Relaxed surfaces of NiIrO4 (Cmmm)

Miller indices refer to the conventional cell with roughly a = 6.4 Å, b = 6.5 Å, c = 3.1 Å. A slab's termination, or an adsorbate's site, needn't be the most stable one. Unless it was free, the lattice is the bulk crystal's, which may come from another functional.

A (100) slab (4 Ir, 4 Ni and 16 O atoms), relaxed in RPBE:
24
Lattice="3.0994 0 0 0 6.6002 0 0 0 27.5362" pbc="T T F"
O 1.55 0 7.143
Ir 1.55 0 8.904
O 0 1.314 8.946
O 0 5.287 8.946
Ni 0 3.3 9.3
O 1.55 3.3 10.36
O 1.55 0 10.812
Ni 0 0 12.111
O 0 2.043 12.233
O 0 4.558 12.233
Ir 1.55 3.3 12.278
O 1.55 0 13.389
O 1.55 3.3 14.148
Ir 1.55 0 15.259
O 0 1.258 15.303
O 0 5.343 15.303
Ni 0 3.3 15.426
O 1.55 3.3 16.725
O 1.55 0 17.176
Ni 0 0 18.236
O 0 1.987 18.591
Ir 1.55 3.3 18.633
O 0 4.613 18.591
O 1.55 3.3 20.394

A (100) slab with Cl added as an adsorbate (1 Cl, 8 Ir, 8 Ni and 32 O atoms), relaxed in RPBE with the first 36 atoms held:
49
Lattice="6.1987 0 0 0 6.6002 0 0 0 27.5362" pbc="T T F"
O 1.55 0 5.893
O 4.649 0 5.893
Ir 1.55 0 7.654
Ir 4.649 0 7.654
O 0 1.314 7.696
O 3.099 1.314 7.696
O 0 5.287 7.696
O 3.099 5.287 7.696
Ni 0 3.3 8.05
Ni 3.099 3.3 8.05
O 1.55 3.3 9.11
O 4.649 3.3 9.11
O 1.55 0 9.562
O 4.649 0 9.562
Ni 0 0 10.861
Ni 3.099 0 10.861
O 0 2.043 10.983
O 3.099 2.043 10.983
Ir 1.55 3.3 11.028
Ir 4.649 3.3 11.028
O 0 4.558 10.983
O 3.099 4.558 10.983
O 1.55 0 12.139
O 4.649 0 12.139
O 1.55 3.3 12.898
O 4.649 3.3 12.898
Ir 1.55 0 14.009
Ir 4.649 0 14.009
O 0 1.258 14.053
O 3.099 1.258 14.053
O 0 5.343 14.053
O 3.099 5.343 14.053
Ni 0 3.3 14.176
Ni 3.099 3.3 14.176
O 1.55 3.3 15.475
O 4.649 3.3 15.475
O 1.55 0.001 15.906
O 4.649 0.001 15.954
Ni 0.052 0.001 17.122
Ni 3.048 0.001 17.122
O 3.106 2.031 17.272
O 6.192 2.031 17.272
O 3.106 4.57 17.27
O 6.192 4.57 17.27
Ir 1.55 3.301 17.374
Ir 4.649 3.301 17.374
Cl 1.55 0.003 18.945
O 1.55 3.302 19.123
O 4.649 3.305 19.127
